Relaxed structures: Fm-3m LiBr(100) on Pm-3m SrZrO3(100)

5 cells of LiBr(100) on 4 of SrZrO3(100), with [031] along [010]; the film is strained by −3.8% and −3.8% in the plane and +2.9% along its normal. The learned potential PET-MAD placed the film on the substrate, for up to three pairs of terminations. DFT then relaxed up to 6 Å on each side of the interface, with the rest of the substrate held and the rest of the film rigid, and the same atoms of each slab alone.

The interface (35 Br, 35 Li, 60 O, 20 Sr and 20 Zr atoms), relaxed in r2SCAN+rVV10:
170
Lattice="8.2797 0 0 0 8.2797 0 0 0 51.84" pbc="T T F"
O 0.002 2.064 6.803
Zr 2.068 2.065 6.789
O 4.141 2.064 6.803
Zr 6.207 2.065 6.789
O 2.075 4.136 6.802
O 6.215 4.136 6.802
O 0.002 6.204 6.803
Zr 2.068 6.205 6.789
O 4.141 6.204 6.803
Zr 6.207 6.205 6.789
O 2.075 8.276 6.802
O 6.215 8.276 6.802
Sr 4.132 4.134 8.623
Sr 8.272 4.134 8.623
Sr 4.132 8.274 8.623
Sr 8.272 8.274 8.623
O 2.075 2.068 8.743
O 6.215 2.068 8.743
O 2.075 6.208 8.743
O 6.215 6.208 8.743
O 0.004 2.07 10.829
Zr 2.071 2.069 10.834
O 4.144 2.07 10.829
Zr 6.21 2.069 10.834
O 2.084 4.139 10.831
O 6.224 4.139 10.831
O 0.004 6.21 10.829
Zr 2.071 6.209 10.834
O 4.144 6.21 10.829
Zr 6.21 6.209 10.834
O 2.084 8.279 10.831
O 6.224 8.279 10.831
Sr 0 0 12.88
Sr 4.14 0 12.88
O 2.07 2.07 12.88
O 6.21 2.07 12.88
Sr 0 4.14 12.88
Sr 4.14 4.14 12.88
O 2.07 6.21 12.88
O 6.21 6.21 12.88
O 2.07 0 14.95
O 6.21 0 14.95
O 0 2.07 14.95
Zr 2.07 2.07 14.95
O 4.14 2.07 14.95
Zr 6.21 2.07 14.95
O 2.07 4.14 14.95
O 6.21 4.14 14.95
O 0 6.21 14.95
Zr 2.07 6.21 14.95
O 4.14 6.21 14.95
Zr 6.21 6.21 14.95
Sr 0 0 17.02
Sr 4.14 0 17.02
O 2.07 2.07 17.02
O 6.21 2.07 17.02
Sr 0 4.14 17.02
Sr 4.14 4.14 17.02
O 2.07 6.21 17.02
O 6.21 6.21 17.02
O 2.07 0 19.09
O 6.21 0 19.09
O 0 2.07 19.09
Zr 2.07 2.07 19.09
O 4.14 2.07 19.09
Zr 6.21 2.07 19.09
O 2.07 4.14 19.09
O 6.21 4.14 19.09
O 0 6.21 19.09
Zr 2.07 6.21 19.09
O 4.14 6.21 19.09
Zr 6.21 6.21 19.09
Sr 0.058 8.258 21.045
Sr 0.004 4.146 21.082
Sr 4.14 8.271 21.057
O 1.845 1.956 21.161
O 6.313 2.287 21.155
Sr 4.273 4.146 21.176
O 6.341 6.046 21.16
O 1.886 6.291 21.166
O 6.645 0.022 22.948
O 4.125 1.687 22.922
O 4.147 6.603 22.938
O 2.442 4.119 23.064
Zr 2.066 2.06 23.218
Zr 6.205 2.081 23.23
Zr 2.09 6.187 23.241
Zr 6.217 6.214 23.25
O 5.779 4.157 23.348
O 1.707 8.26 23.385
O 8.272 2.444 23.505
O 0.014 5.821 23.49
Sr 4.083 0.004 24.871
Sr 8.052 0.033 25.04
O 5.868 1.746 25.212
Sr 4.084 4.046 25.153
O 6.007 6.696 25.213
O 2.377 2.193 25.266
Sr 0.339 4.138 25.316
O 2.454 5.974 25.266
Li 5.863 1.844 27.031
Li 6.009 6.591 27.026
Li 2.306 1.837 27.071
Li 2.481 6.265 27.085
Br 8.2 1.712 27.741
Br 5.866 4.261 27.717
Br 0.153 6.597 27.727
Br 4.069 0.008 27.928
Br 2.516 4 28.2
Li 8.272 4.169 28.682
Li 2.572 3.51 31.011
Br 6.615 7.602 31.035
Br 1.663 1.041 31.075
Br 5.009 2.647 31.076
Br 8.256 4.324 31.121
Br 3.291 6.015 31.145
Li 4.137 0.193 31.183
Li 0.831 6.885 31.225
Li 7.452 1.749 31.265
Li 5.714 5.153 31.262
Br 4.139 0.186 33.906
Li 1.655 1.014 33.906
Br 7.451 1.842 33.906
Li 4.967 2.67 33.906
Br 2.483 3.498 33.906
Li -0.001 4.325 33.906
Br 5.795 5.153 33.906
Li 3.311 5.981 33.906
Br 0.827 6.809 33.906
Li 6.623 7.637 33.906
Li 4.139 0.186 36.707
Br 1.655 1.014 36.707
Li 7.451 1.842 36.707
Br 4.967 2.67 36.707
Li 2.483 3.498 36.707
Br -0.001 4.325 36.707
Li 5.795 5.153 36.707
Br 3.311 5.981 36.707
Li 0.827 6.809 36.707
Br 6.623 7.637 36.707
Br 4.139 0.186 39.508
Li 1.655 1.014 39.508
Br 7.451 1.842 39.508
Li 4.967 2.67 39.508
Br 2.483 3.498 39.508
Li -0.001 4.325 39.508
Br 5.795 5.153 39.508
Li 3.311 5.981 39.508
Br 0.827 6.809 39.508
Li 6.623 7.637 39.508
Br 1.65 1.012 42.251
Br 4.962 2.668 42.251
Br 8.274 4.324 42.251
Br 3.306 5.98 42.251
Br 6.618 7.636 42.251
Li 4.137 0.187 42.375
Li 7.449 1.843 42.375
Li 2.481 3.499 42.375
Li 5.793 5.155 42.375
Li 0.825 6.811 42.375
Li 1.665 1.012 44.842
Li 4.977 2.668 44.842
Li 0.009 4.324 44.842
Li 3.321 5.98 44.842
Li 6.633 7.636 44.842
Br 4.149 0.182 45.104
Br 7.46 1.838 45.104
Br 2.493 3.494 45.104
Br 5.804 5.149 45.104
Br 0.837 6.805 45.104

The strained slab of Fm-3m LiBr(100) alone (35 Br and 35 Li atoms), relaxed in r2SCAN+rVV10:
70
Lattice="8.2797 0 0 0 8.2797 0 0 0 30.24" pbc="T T F"
Br 4.144 0.189 6.705
Br 7.455 1.844 6.71
Br 2.487 3.503 6.719
Br 5.801 5.149 6.717
Br 0.827 6.812 6.713
Li 1.658 1.01 6.988
Li 4.974 2.674 6.997
Li 0.005 4.328 6.981
Li 3.325 5.984 6.988
Li 6.627 7.657 6.985
Li 4.14 0.193 9.442
Li 7.454 1.849 9.445
Li 2.484 3.506 9.45
Li 5.799 5.161 9.446
Li 0.827 6.814 9.447
Br 1.655 1.018 9.58
Br 4.969 2.674 9.582
Br 0 4.329 9.582
Br 3.312 5.988 9.579
Br 6.622 7.644 9.575
Br 4.139 0.192 12.338
Li 1.655 1.02 12.338
Br 7.451 1.848 12.338
Li 4.967 2.676 12.338
Br 2.483 3.504 12.338
Li -0.001 4.332 12.338
Br 5.795 5.16 12.338
Li 3.311 5.988 12.338
Br 0.827 6.816 12.338
Li 6.623 7.644 12.338
Li 4.139 0.192 15.138
Br 1.655 1.02 15.138
Li 7.451 1.848 15.138
Br 4.967 2.676 15.138
Li 2.483 3.504 15.138
Br -0.001 4.332 15.138
Li 5.795 5.16 15.138
Br 3.311 5.988 15.138
Li 0.827 6.816 15.138
Br 6.623 7.644 15.138
Br 4.139 0.192 17.939
Li 1.655 1.02 17.939
Br 7.451 1.848 17.939
Li 4.967 2.676 17.939
Br 2.483 3.504 17.939
Li -0.001 4.332 17.939
Br 5.795 5.16 17.939
Li 3.311 5.988 17.939
Br 0.827 6.816 17.939
Li 6.623 7.644 17.939
Br 1.65 1.018 20.682
Br 4.962 2.674 20.682
Br 8.274 4.33 20.682
Br 3.306 5.986 20.682
Br 6.618 7.642 20.682
Li 4.137 0.193 20.806
Li 7.449 1.849 20.806
Li 2.481 3.505 20.806
Li 5.793 5.161 20.806
Li 0.825 6.817 20.806
Li 1.665 1.018 23.273
Li 4.977 2.674 23.273
Li 0.009 4.33 23.273
Li 3.321 5.986 23.273
Li 6.633 7.642 23.273
Br 4.149 0.188 23.535
Br 7.46 1.844 23.535
Br 2.493 3.5 23.535
Br 5.804 5.156 23.535
Br 0.837 6.812 23.535

The interface (35 Br, 35 Li, 60 O, 20 Sr and 20 Zr atoms), relaxed in r2SCAN+rVV10:
170
Lattice="8.2797 0 0 0 8.2797 0 0 0 51.84" pbc="T T F"
O 2.052 2.053 6.695
O 6.191 2.053 6.695
O 2.052 6.193 6.695
O 6.191 6.193 6.695
Sr 0.012 0.011 7.006
Sr 4.152 0.011 7.006
Sr 0.012 4.151 7.006
Sr 4.152 4.151 7.006
Zr 2.069 2.069 8.72
Zr 6.209 2.069 8.72
Zr 2.069 6.209 8.72
Zr 6.209 6.209 8.72
O 4.137 2.063 8.777
O 8.277 2.063 8.777
O 2.067 4.137 8.777
O 6.207 4.137 8.777
O 4.137 6.203 8.777
O 8.277 6.203 8.777
O 2.067 8.277 8.777
O 6.207 8.277 8.777
O 2.069 2.069 10.852
O 6.209 2.069 10.852
Sr 0 4.137 10.912
Sr 4.14 4.137 10.912
O 2.069 6.209 10.852
O 6.209 6.209 10.852
Sr 0 8.277 10.912
Sr 4.14 8.277 10.912
O 2.07 0 12.908
O 6.21 0 12.908
O 0 2.07 12.908
Zr 2.07 2.07 12.908
O 4.14 2.07 12.908
Zr 6.21 2.07 12.908
O 2.07 4.14 12.908
O 6.21 4.14 12.908
O 0 6.21 12.908
Zr 2.07 6.21 12.908
O 4.14 6.21 12.908
Zr 6.21 6.21 12.908
Sr 0 0 14.977
Sr 4.14 0 14.977
O 2.07 2.07 14.977
O 6.21 2.07 14.977
Sr 0 4.14 14.977
Sr 4.14 4.14 14.977
O 2.07 6.21 14.977
O 6.21 6.21 14.977
O 2.07 0 17.047
O 6.21 0 17.047
O 0 2.07 17.047
Zr 2.07 2.07 17.047
O 4.14 2.07 17.047
Zr 6.21 2.07 17.047
O 2.07 4.14 17.047
O 6.21 4.14 17.047
O 0 6.21 17.047
Zr 2.07 6.21 17.047
O 4.14 6.21 17.047
Zr 6.21 6.21 17.047
Sr 0 0 19.117
Sr 4.14 0 19.117
O 2.07 2.07 19.117
O 6.21 2.07 19.117
Sr 0 4.14 19.117
Sr 4.14 4.14 19.117
O 2.07 6.21 19.117
O 6.21 6.21 19.117
O 8.274 1.599 21.045
O 1.625 4.13 21.021
O 6.628 4.147 21.117
O 5.775 0.01 21.189
Zr 2.028 2.087 21.175
Zr 6.216 2.077 21.163
O 4.142 5.796 21.193
Zr 2.059 6.186 21.167
Zr 6.204 6.215 21.154
O 0.012 6.644 21.154
O 4.126 2.471 21.294
O 2.457 8.272 21.315
O 6.552 2.166 23.218
O 2.021 5.798 23.245
O 6.37 6.196 23.206
Sr 8.221 0.008 23.25
O 1.681 2.331 23.265
Sr 8.188 4.22 23.251
Sr 4.173 8.238 23.326
Sr 4.138 4.18 23.367
O 4.097 2.007 24.85
O 2.024 8.236 24.875
O 6.22 0.044 24.954
O 4.172 6.279 24.964
O 6.134 4.185 25.105
Zr 2.009 2.015 25.177
Zr 6.168 2.106 25.168
O 0.045 6.163 25.215
Zr 2.096 6.157 25.186
Zr 6.248 6.26 25.197
O 2.26 4.073 25.647
O 8.224 2.081 25.663
Li 8.075 2.171 27.524
Li 2.669 3.911 27.472
Br 5.407 2.635 28.042
Br 6.751 7.47 28.094
Br 2.041 1.234 28.152
Br 3.395 6.176 28.209
Li 4.433 0.275 28.455
Br 0.277 4.441 28.498
Li 6.105 5.032 28.646
Li 0.917 6.93 28.597
Br 4.35 0.247 31.111
Li 0.277 4.328 31.072
Li 1.854 1.177 31.18
Br 7.654 1.887 31.186
Br 2.755 3.569 31.215
Br 5.993 5.222 31.187
Li 3.484 6.025 31.171
Br 1.033 6.931 31.183
Li 6.828 7.731 31.215
Li 5.204 2.713 31.264
Li 4.352 0.253 33.986
Br 1.868 1.081 33.986
Li 7.664 1.909 33.986
Br 5.18 2.737 33.986
Li 2.696 3.565 33.986
Br 0.212 4.393 33.986
Li 6.008 5.221 33.986
Br 3.524 6.049 33.986
Li 1.04 6.877 33.986
Br 6.836 7.705 33.986
Br 4.352 0.253 36.787
Li 1.868 1.081 36.787
Br 7.664 1.909 36.787
Li 5.18 2.737 36.787
Br 2.696 3.565 36.787
Li 0.212 4.393 36.787
Br 6.008 5.221 36.787
Li 3.524 6.049 36.787
Br 1.04 6.877 36.787
Li 6.836 7.705 36.787
Li 4.352 0.253 39.588
Br 1.868 1.081 39.588
Li 7.664 1.909 39.588
Br 5.18 2.737 39.588
Li 2.696 3.565 39.588
Br 0.212 4.393 39.588
Li 6.008 5.221 39.588
Br 3.524 6.049 39.588
Li 1.04 6.877 39.588
Br 6.836 7.705 39.588
Br 4.347 0.252 42.331
Br 7.659 1.908 42.331
Br 2.691 3.563 42.331
Br 6.003 5.22 42.331
Br 1.035 6.875 42.331
Li 1.866 1.083 42.455
Li 5.178 2.739 42.455
Li 0.21 4.394 42.455
Li 3.522 6.05 42.455
Li 6.833 7.706 42.455
Li 4.362 0.252 44.922
Li 7.674 1.907 44.922
Li 2.706 3.563 44.922
Li 6.018 5.219 44.922
Li 1.05 6.875 44.922
Br 1.877 1.077 45.184
Br 5.189 2.733 45.184
Br 0.222 4.389 45.184
Br 3.533 6.045 45.184
Br 6.845 7.701 45.184
